Relaxed structures: Cmcm ZrSi2(010) on R3m GeTe(11-20)

6 cells of ZrSi2(010) on 3 of GeTe(11-20), with [100] along [1-100]; the film is strained by −1.8% and −2.2% in the plane and +1.8% along its normal. The learned potential PET-MAD placed the film on the substrate, for up to three pairs of terminations. DFT then relaxed up to 6 Å on each side of the interface, with the rest of the substrate held and the rest of the film rigid, and the same atoms of each slab alone.

The interface (33 Ge, 48 Si, 33 Te and 24 Zr atoms), relaxed in r2SCAN+rVV10:
138
Lattice="-4.0385 6.0019 0 -8.92 -6.0019 0 0 0 50.4" pbc="T T F"
Te -9.135 -3.241 7.101
Te -8.854 2.761 7.101
Te -4.534 2.761 7.101
Ge -8.939 0.068 7.371
Ge -4.619 0.068 7.371
Ge -0.3 0.068 7.371
Ge -6.84 -3.065 8.982
Ge -6.559 2.937 8.982
Ge -2.24 2.937 8.982
Te -11.156 -0.219 9.175
Te -6.836 -0.219 9.175
Te -2.517 -0.219 9.175
Te -9.098 -3.207 11.368
Te -4.778 -3.207 11.368
Ge -8.726 0.078 11.447
Ge -4.406 0.078 11.447
Ge -0.087 0.078 11.447
Te -4.497 2.795 11.368
Ge -6.639 -3.014 13.431
Te -11.106 -0.207 13.431
Te -6.787 -0.207 13.431
Te -2.467 -0.207 13.431
Ge -6.358 2.988 13.431
Ge -2.038 2.988 13.431
Te -9.087 -3.208 15.52
Te -4.768 -3.208 15.52
Ge -8.658 -0.013 15.52
Ge -4.338 -0.013 15.52
Ge -0.019 -0.013 15.52
Te -4.487 2.794 15.52
Ge -6.639 -3.014 17.608
Te -11.106 -0.207 17.608
Te -6.787 -0.207 17.608
Te -2.467 -0.207 17.608
Ge -6.358 2.988 17.608
Ge -2.038 2.988 17.608
Te -9.087 -3.208 19.696
Te -4.768 -3.208 19.696
Ge -8.658 -0.013 19.696
Ge -4.338 -0.013 19.696
Ge -0.019 -0.013 19.696
Te -4.487 2.794 19.696
Ge -6.639 -3.014 21.785
Te -11.106 -0.207 21.785
Te -6.787 -0.207 21.785
Te -2.467 -0.207 21.785
Ge -6.358 2.988 21.785
Ge -2.038 2.988 21.785
Ge -8.635 -0.052 23.913
Te -8.775 2.779 23.887
Te -4.486 2.769 23.89
Te -9.122 -3.227 23.951
Ge -4.373 -0.07 23.982
Ge -0.138 -0.069 23.967
Ge -6.783 -2.999 25.743
Te -6.726 -0.275 25.897
Ge -6.364 3.025 25.908
Te -11.12 -0.227 25.959
Te -2.426 -0.241 25.987
Ge -2.232 2.968 25.951
Te -8.839 2.412 28.042
Te -9.276 -3.171 28.051
Ge -12.145 0.447 28.369
Te -4.599 2.789 28.378
Ge -7.598 0.197 28.718
Ge -2.804 -0.324 28.942
Zr -5.217 0.234 30.394
Zr -10.216 1.177 30.402
Zr -2.303 2.106 30.372
Zr -7.208 3.196 30.359
Zr -4.389 5.093 30.414
Zr -8.239 -1.837 30.479
Si -8.695 -4.379 31.167
Si -5.718 -2.308 31.164
Si -10.747 -1.344 31.17
Si -7.737 0.692 31.263
Si -4.776 2.646 31.344
Si -2.773 -0.335 31.377
Si -7.21 -3.34 32.709
Si -9.252 -0.346 32.714
Si -4.273 -1.355 32.797
Si -1.248 0.672 32.785
Si -6.278 1.65 32.822
Si -3.263 3.67 32.773
Zr -9.706 -2.839 33.623
Zr -6.754 -0.843 33.63
Zr -11.728 0.161 33.622
Zr -8.772 2.152 33.633
Zr -5.792 4.17 33.649
Zr -3.76 1.15 33.652
Si -8.706 -4.345 35.803
Si -5.733 -2.344 35.803
Si -8.23 -1.842 35.807
Si -10.726 -1.344 35.803
Si -2.76 -0.343 35.803
Si -5.256 0.158 35.807
Si -7.752 0.657 35.803
Si -10.249 1.159 35.807
Si -2.283 2.159 35.807
Si -4.779 2.658 35.803
Si -7.275 3.159 35.807
Si -4.302 5.16 35.807
Zr -7.222 -3.341 37.965
Zr -4.248 -1.341 37.965
Zr -9.241 -0.34 37.965
Zr -1.275 0.66 37.965
Zr -6.268 1.66 37.965
Zr -3.294 3.661 37.965
Si -9.717 -2.841 38.8
Si -6.744 -0.84 38.8
Si -11.737 0.16 38.8
Si -3.771 1.161 38.8
Si -8.763 2.161 38.8
Si -5.79 4.162 38.8
Si -8.229 -1.845 40.359
Si -5.256 0.156 40.359
Si -10.249 1.156 40.359
Si -2.283 2.157 40.359
Si -7.275 3.157 40.359
Si -4.302 5.158 40.359
Zr -8.705 -4.347 41.137
Zr -5.732 -2.346 41.137
Zr -10.725 -1.346 41.137
Zr -2.759 -0.346 41.137
Zr -7.751 0.655 41.137
Zr -4.778 2.655 41.137
Si -7.216 -3.352 43.339
Si -9.718 -2.844 43.336
Si -4.243 -1.351 43.339
Si -6.745 -0.843 43.336
Si -9.235 -0.351 43.339
Si -11.737 0.157 43.336
Si -1.269 0.65 43.339
Si -3.771 1.157 43.336
Si -6.262 1.65 43.339
Si -8.764 2.158 43.336
Si -3.289 3.651 43.339
Si -5.791 4.158 43.336

The strained slab of Cmcm ZrSi2(010) alone (48 Si and 24 Zr atoms), relaxed in r2SCAN+rVV10:
72
Lattice="-4.0385 6.0019 0 -8.92 -6.0019 0 0 0 25.92" pbc="T T F"
Zr -8.212 -1.867 6.579
Zr -5.238 0.136 6.579
Zr -10.231 1.134 6.579
Zr -2.269 2.141 6.578
Zr -7.255 3.134 6.579
Zr -4.279 5.129 6.577
Si -8.691 -4.369 7.02
Si -2.739 -0.365 7.009
Si -5.714 -2.366 7.055
Si -10.705 -1.365 7.087
Si -7.735 0.634 7.055
Si -4.762 2.634 7.095
Si -7.207 -3.371 8.682
Si -4.22 -1.361 8.681
Si -9.215 -0.362 8.702
Si -1.257 0.633 8.676
Si -6.254 1.63 8.703
Si -3.273 3.636 8.709
Zr -9.697 -2.868 9.608
Zr -6.721 -0.871 9.608
Zr -11.718 0.135 9.608
Zr -3.751 1.135 9.608
Zr -8.747 2.14 9.607
Zr -5.77 4.135 9.608
Si -8.688 -4.368 11.757
Si -5.715 -2.368 11.757
Si -8.211 -1.866 11.761
Si -10.707 -1.367 11.757
Si -2.741 -0.367 11.757
Si -5.238 0.135 11.761
Si -7.734 0.633 11.757
Si -10.23 1.135 11.761
Si -2.264 2.135 11.761
Si -4.761 2.634 11.757
Si -7.257 3.136 11.761
Si -4.284 5.136 11.761
Zr -7.203 -3.365 13.919
Zr -4.23 -1.364 13.919
Zr -9.223 -0.364 13.919
Zr -1.257 0.636 13.919
Zr -6.249 1.637 13.919
Zr -3.276 3.637 13.919
Si -9.699 -2.865 14.754
Si -6.726 -0.864 14.754
Si -11.718 0.136 14.754
Si -3.752 1.137 14.754
Si -8.745 2.137 14.754
Si -5.772 4.138 14.754
Si -8.211 -1.868 16.313
Si -5.238 0.132 16.313
Si -10.23 1.133 16.313
Si -2.264 2.133 16.313
Si -7.257 3.133 16.313
Si -4.284 5.134 16.313
Zr -8.687 -4.371 17.091
Zr -5.713 -2.37 17.091
Zr -10.706 -1.37 17.091
Zr -2.74 -0.369 17.091
Zr -7.733 0.631 17.091
Zr -4.76 2.632 17.091
Si -7.198 -3.376 19.293
Si -9.7 -2.868 19.29
Si -4.224 -1.375 19.293
Si -6.726 -0.867 19.29
Si -9.217 -0.375 19.293
Si -11.719 0.133 19.29
Si -1.251 0.626 19.293
Si -3.753 1.134 19.29
Si -6.244 1.626 19.293
Si -8.745 2.134 19.29
Si -3.27 3.627 19.293
Si -5.772 4.135 19.29

The interface (33 Ge, 48 Si, 33 Te and 24 Zr atoms), relaxed in r2SCAN+rVV10:
138
Lattice="-4.0385 6.0019 0 -8.92 -6.0019 0 0 0 50.4" pbc="T T F"
Te -9.135 -3.241 6.896
Te -8.854 2.761 6.896
Te -4.534 2.761 6.896
Ge -8.939 0.068 7.166
Ge -4.619 0.068 7.166
Ge -0.3 0.068 7.166
Ge -6.84 -3.065 8.777
Ge -6.559 2.937 8.777
Ge -2.24 2.937 8.777
Te -11.156 -0.219 8.97
Te -6.836 -0.219 8.97
Te -2.517 -0.219 8.97
Te -9.098 -3.207 11.163
Te -4.778 -3.207 11.163
Ge -8.726 0.078 11.242
Ge -4.406 0.078 11.242
Ge -0.087 0.078 11.242
Te -4.497 2.795 11.163
Ge -6.639 -3.014 13.226
Te -11.106 -0.207 13.226
Te -6.787 -0.207 13.226
Te -2.467 -0.207 13.226
Ge -6.358 2.988 13.226
Ge -2.038 2.988 13.226
Te -9.087 -3.208 15.315
Te -4.768 -3.208 15.315
Ge -8.658 -0.013 15.315
Ge -4.338 -0.013 15.315
Ge -0.019 -0.013 15.315
Te -4.487 2.794 15.315
Ge -6.639 -3.014 17.403
Te -11.106 -0.207 17.403
Te -6.787 -0.207 17.403
Te -2.467 -0.207 17.403
Ge -6.358 2.988 17.403
Ge -2.038 2.988 17.403
Te -9.087 -3.208 19.491
Te -4.768 -3.208 19.491
Ge -8.658 -0.013 19.491
Ge -4.338 -0.013 19.491
Ge -0.019 -0.013 19.491
Te -4.487 2.794 19.491
Ge -6.639 -3.014 21.58
Te -11.106 -0.207 21.58
Te -6.787 -0.207 21.58
Te -2.467 -0.207 21.58
Ge -6.358 2.988 21.58
Ge -2.038 2.988 21.58
Te -9.134 -3.198 23.706
Ge -4.431 -0.014 23.67
Te -4.469 2.807 23.722
Te -4.791 -3.201 23.802
Ge -0.041 -0.022 23.771
Ge -8.77 -0.053 23.857
Te -2.462 -0.179 25.586
Ge -6.599 3.132 25.645
Ge -2.22 3.115 25.577
Te -11.096 -0.199 25.785
Te -6.79 -0.203 25.812
Ge -6.761 -2.971 25.874
Te -4.755 -2.8 27.813
Te -4.636 2.847 28.168
Te -8.962 -3.207 28.311
Ge -0.434 -0.111 28.261
Ge -7.88 0.81 28.401
Ge -3.073 0.338 28.513
Si -6.472 2.337 29.98
Si -4.511 -0.617 30.142
Si -9.534 0.357 30.094
Si -3.524 4.342 30.149
Si -1.603 1.448 30.212
Si -7.445 -2.572 30.325
Zr -7.981 -5.096 30.94
Zr -4.959 -3.123 30.954
Zr -1.998 -1.123 31.026
Zr -7.013 -0.075 31.044
Zr -9.951 -2.099 31.064
Zr -4.057 1.91 31.062
Si -5.991 -1.619 33.145
Si -6.471 -4.115 33.154
Si -8.965 -3.616 33.169
Si -3.497 -2.113 33.156
Si -8.492 -1.102 33.193
Si -10.99 -0.6 33.165
Si -0.52 -0.106 33.151
Si -3.01 0.379 33.166
Si -5.508 0.886 33.186
Si -8.011 1.391 33.155
Si -2.55 2.905 33.186
Si -5.049 3.395 33.181
Zr -7.481 -2.608 35.36
Zr -4.508 -0.608 35.36
Zr -9.5 0.393 35.36
Zr -1.534 1.393 35.36
Zr -6.527 2.393 35.36
Zr -3.554 4.394 35.36
Si -7.958 -5.109 36.196
Si -4.984 -3.108 36.196
Si -9.977 -2.108 36.196
Si -2.011 -1.107 36.196
Si -7.003 -0.107 36.196
Si -4.03 1.893 36.196
Si -6.47 -4.111 37.741
Si -3.496 -2.11 37.741
Si -8.489 -1.11 37.741
Si -0.523 -0.11 37.741
Si -5.516 0.891 37.741
Si -2.542 2.891 37.741
Zr -8.966 -3.61 38.578
Zr -5.992 -1.61 38.578
Zr -10.985 -0.609 38.578
Zr -3.019 0.391 38.578
Zr -8.011 1.391 38.578
Zr -5.038 3.392 38.578
Si -7.955 -5.11 40.732
Si -4.982 -3.11 40.732
Si -7.479 -2.608 40.738
Si -9.974 -2.109 40.732
Si -2.008 -1.109 40.732
Si -4.506 -0.607 40.738
Si -7.001 -0.109 40.732
Si -9.498 0.393 40.738
Si -1.532 1.394 40.738
Si -4.028 1.892 40.732
Si -6.525 2.394 40.738
Si -3.552 4.395 40.738
Zr -6.472 -4.109 42.861
Zr -3.499 -2.108 42.861
Zr -8.492 -1.108 42.861
Zr -0.526 -0.108 42.861
Zr -5.518 0.893 42.861
Zr -2.545 2.893 42.861
Si -8.97 -3.609 43.525
Si -5.996 -1.609 43.525
Si -10.989 -0.608 43.525
Si -3.023 0.392 43.525
Si -8.015 1.392 43.525
Si -5.042 3.393 43.525

The strained slab of Cmcm ZrSi2(010) alone (48 Si and 24 Zr atoms), relaxed in r2SCAN+rVV10:
72
Lattice="-4.0385 6.0019 0 -8.92 -6.0019 0 0 0 26.88" pbc="T T F"
Si -7.48 -2.59 6.931
Si -4.509 -0.591 6.934
Si -9.501 0.409 6.926
Si -1.535 1.41 6.922
Si -6.526 2.411 6.925
Si -3.554 4.411 6.935
Zr -7.959 -5.091 7.516
Zr -4.984 -3.092 7.517
Zr -9.977 -2.091 7.516
Zr -2.012 -1.09 7.517
Zr -7.005 -0.089 7.517
Zr -4.031 1.91 7.517
Si -6.472 -4.092 9.667
Si -8.967 -3.591 9.657
Si -3.498 -2.091 9.667
Si -5.994 -1.591 9.657
Si -8.491 -1.091 9.667
Si -10.987 -0.59 9.657
Si -0.524 -0.09 9.667
Si -3.021 0.41 9.657
Si -5.517 0.91 9.667
Si -8.014 1.41 9.657
Si -2.544 2.911 9.667
Si -5.04 3.411 9.657
Zr -7.481 -2.591 11.835
Zr -4.507 -0.591 11.835
Zr -9.5 0.41 11.835
Zr -1.534 1.41 11.835
Zr -6.526 2.41 11.835
Zr -3.553 4.411 11.835
Si -7.957 -5.092 12.671
Si -4.984 -3.091 12.671
Si -9.976 -2.091 12.671
Si -2.01 -1.09 12.671
Si -7.003 -0.09 12.671
Si -4.03 1.911 12.671
Si -6.469 -4.094 14.216
Si -3.496 -2.093 14.216
Si -8.488 -1.093 14.216
Si -0.522 -0.093 14.216
Si -5.515 0.908 14.216
Si -2.542 2.908 14.216
Zr -8.965 -3.593 15.053
Zr -5.992 -1.593 15.053
Zr -10.984 -0.592 15.053
Zr -3.018 0.408 15.053
Zr -8.011 1.408 15.053
Zr -5.038 3.409 15.053
Si -7.955 -5.093 17.207
Si -4.981 -3.093 17.207
Si -7.479 -2.591 17.213
Si -9.974 -2.092 17.207
Si -2.008 -1.092 17.207
Si -4.505 -0.59 17.213
Si -7.001 -0.092 17.207
Si -9.498 0.411 17.213
Si -1.532 1.411 17.213
Si -4.027 1.909 17.207
Si -6.524 2.411 17.213
Si -3.551 4.412 17.213
Zr -6.472 -4.092 19.337
Zr -3.498 -2.091 19.337
Zr -8.491 -1.091 19.337
Zr -0.525 -0.091 19.337
Zr -5.518 0.91 19.337
Zr -2.544 2.91 19.337
Si -8.969 -3.592 20
Si -5.996 -1.592 20
Si -10.988 -0.591 20
Si -3.022 0.409 20
Si -8.015 1.409 20
Si -5.042 3.41 20

The interface (33 Ge, 48 Si, 33 Te and 24 Zr atoms), relaxed in r2SCAN+rVV10:
138
Lattice="-4.0385 6.0019 0 -8.92 -6.0019 0 0 0 50.4" pbc="T T F"
Te -9.135 -3.241 7.158
Te -8.854 2.761 7.158
Te -4.534 2.761 7.158
Ge -8.939 0.068 7.427
Ge -4.619 0.068 7.427
Ge -0.3 0.068 7.427
Ge -6.84 -3.065 9.038
Ge -6.559 2.937 9.038
Ge -2.24 2.937 9.038
Te -11.156 -0.219 9.231
Te -6.836 -0.219 9.231
Te -2.517 -0.219 9.231
Te -9.098 -3.207 11.424
Te -4.778 -3.207 11.424
Te -4.497 2.795 11.424
Ge -8.726 0.078 11.503
Ge -4.406 0.078 11.503
Ge -0.087 0.078 11.503
Ge -6.639 -3.014 13.488
Te -11.106 -0.207 13.488
Te -6.787 -0.207 13.488
Te -2.467 -0.207 13.488
Ge -6.358 2.988 13.488
Ge -2.038 2.988 13.488
Te -9.087 -3.208 15.576
Te -4.768 -3.208 15.576
Ge -8.658 -0.013 15.576
Ge -4.338 -0.013 15.576
Ge -0.019 -0.013 15.576
Te -4.487 2.794 15.576
Ge -6.639 -3.014 17.665
Te -11.106 -0.207 17.665
Te -6.787 -0.207 17.665
Te -2.467 -0.207 17.665
Ge -6.358 2.988 17.665
Ge -2.038 2.988 17.665
Te -9.087 -3.208 19.753
Te -4.768 -3.208 19.753
Ge -8.658 -0.013 19.753
Ge -4.338 -0.013 19.753
Ge -0.019 -0.013 19.753
Te -4.487 2.794 19.753
Ge -6.639 -3.014 21.841
Te -11.106 -0.207 21.841
Te -6.787 -0.207 21.841
Te -2.467 -0.207 21.841
Ge -6.358 2.988 21.841
Ge -2.038 2.988 21.841
Te -9.071 -3.177 23.896
Ge -4.389 -0.014 23.932
Te -8.764 2.815 23.896
Te -4.444 2.816 23.906
Ge -8.937 -5.971 23.993
Ge -8.809 0.038 23.961
Ge -6.42 3.031 25.91
Ge -6.821 -2.914 26.044
Ge -10.949 -2.778 26.048
Te -2.48 -0.211 25.961
Te -11.105 -0.087 26.037
Te -6.818 -0.14 25.991
Te -4.736 -3.081 27.944
Ge -4.602 -0.094 27.867
Te -4.362 2.671 27.938
Te -8.914 -2.751 28.063
Ge -8.699 0.071 28.291
Ge -0.75 0.094 28.851
Si -7.244 0.128 30.421
Si -5.308 -2.925 30.476
Si -4.756 -0.377 30.5
Si -4.346 2.09 30.526
Si -7.803 -2.448 30.566
Si -10.358 -1.943 30.6
Si -2.335 -0.991 30.611
Si -9.888 0.488 30.561
Si -1.858 1.579 30.639
Si -6.784 2.591 30.611
Si -8.205 -4.948 30.728
Si -3.803 4.601 30.72
Zr -6.284 -1.389 32.687
Zr -8.322 1.578 32.68
Zr -9.261 -3.409 32.779
Zr -3.318 0.555 32.782
Zr -5.334 3.566 32.808
Zr -11.281 -0.415 32.878
Si -6.764 -3.897 33.604
Si -3.802 -1.934 33.602
Si -8.77 -0.916 33.61
Si -0.827 0.08 33.613
Si -5.825 1.075 33.608
Si -2.836 3.068 33.611
Si -8.254 -4.924 35.144
Si -5.281 -2.924 35.144
Si -10.274 -1.923 35.144
Si -2.308 -0.923 35.144
Si -7.3 0.077 35.144
Si -4.327 2.078 35.144
Zr -7.777 -2.423 35.981
Zr -4.804 -0.422 35.981
Zr -9.796 0.578 35.981
Zr -1.83 1.578 35.981
Zr -6.823 2.579 35.981
Zr -3.85 4.579 35.981
Si -6.767 -3.925 38.139
Si -9.264 -3.423 38.143
Si -3.794 -1.924 38.139
Si -6.291 -1.422 38.143
Si -8.787 -0.924 38.139
Si -11.283 -0.422 38.143
Si -0.821 0.077 38.139
Si -3.317 0.578 38.143
Si -5.813 1.077 38.139
Si -8.31 1.579 38.143
Si -2.84 3.078 38.139
Si -5.337 3.579 38.143
Zr -8.255 -4.923 40.27
Zr -5.282 -2.923 40.27
Zr -10.275 -1.922 40.27
Zr -2.309 -0.922 40.27
Zr -7.301 0.078 40.27
Zr -4.328 2.079 40.27
Si -7.778 -2.422 41.213
Si -4.804 -0.421 41.213
Si -9.797 0.579 41.213
Si -1.831 1.58 41.213
Si -6.824 2.58 41.213
Si -3.85 4.581 41.213
Si -9.263 -3.423 42.909
Si -6.29 -1.423 42.909
Si -11.282 -0.422 42.909
Si -3.316 0.578 42.909
Si -8.309 1.578 42.909
Si -5.336 3.579 42.909
Zr -6.767 -3.923 43.269
Zr -3.794 -1.922 43.269
Zr -8.787 -0.922 43.269
Zr -0.821 0.079 43.269
Zr -5.813 1.079 43.269
Zr -2.84 3.079 43.269

The strained slab of Cmcm ZrSi2(010) alone (48 Si and 24 Zr atoms), relaxed in r2SCAN+rVV10:
72
Lattice="-4.0385 6.0019 0 -8.92 -6.0019 0 0 0 25.92" pbc="T T F"
Si -4.678 -0.32 6.37
Si -4.017 4.483 6.449
Si -8.327 -4.787 6.592
Si -5.162 -2.952 6.599
Si -10.188 -2.02 6.591
Si -2.3 -0.925 6.64
Si -7.296 0.222 6.599
Si -9.618 0.713 6.599
Si -4.341 2.109 6.641
Si -7.867 -2.467 6.671
Si -1.746 1.651 6.739
Si -6.831 2.59 6.757
Zr -6.267 -1.391 8.734
Zr -11.265 -0.394 8.676
Zr -3.279 0.619 8.844
Zr -8.269 1.621 8.949
Zr -5.34 3.593 8.899
Zr -9.251 -3.399 8.958
Si -6.744 -3.9 9.588
Si -3.793 -1.866 9.617
Si -8.77 -0.887 9.588
Si -0.782 0.089 9.606
Si -5.775 1.08 9.617
Si -2.83 3.133 9.605
Si -8.232 -4.894 11.166
Si -5.259 -2.893 11.166
Si -10.252 -1.893 11.166
Si -2.286 -0.892 11.166
Si -7.278 0.108 11.166
Si -4.305 2.109 11.166
Zr -7.755 -2.392 12.004
Zr -4.782 -0.392 12.004
Zr -9.774 0.609 12.004
Zr -1.808 1.609 12.004
Zr -6.801 2.609 12.004
Zr -3.828 4.61 12.004
Si -6.745 -3.894 14.161
Si -9.242 -3.392 14.165
Si -3.772 -1.893 14.161
Si -6.269 -1.392 14.165
Si -8.765 -0.893 14.161
Si -11.261 -0.391 14.165
Si -0.799 0.107 14.161
Si -3.295 0.609 14.165
Si -5.791 1.108 14.161
Si -8.288 1.609 14.165
Si -2.818 3.108 14.161
Si -5.315 3.61 14.165
Zr -8.233 -4.893 16.293
Zr -5.26 -2.892 16.293
Zr -10.253 -1.891 16.293
Zr -2.287 -0.891 16.293
Zr -7.279 0.109 16.293
Zr -4.306 2.11 16.293
Si -7.756 -2.391 17.236
Si -4.782 -0.39 17.236
Si -9.775 0.61 17.236
Si -1.809 1.61 17.236
Si -6.802 2.611 17.236
Si -3.828 4.611 17.236
Si -9.241 -3.392 18.932
Si -6.268 -1.392 18.932
Si -11.26 -0.391 18.932
Si -3.295 0.609 18.932
Si -8.287 1.609 18.932
Si -5.314 3.61 18.932
Zr -6.745 -3.892 19.292
Zr -3.772 -1.891 19.292
Zr -8.765 -0.891 19.292
Zr -0.799 0.109 19.292
Zr -5.792 1.11 19.292
Zr -2.818 3.11 19.292
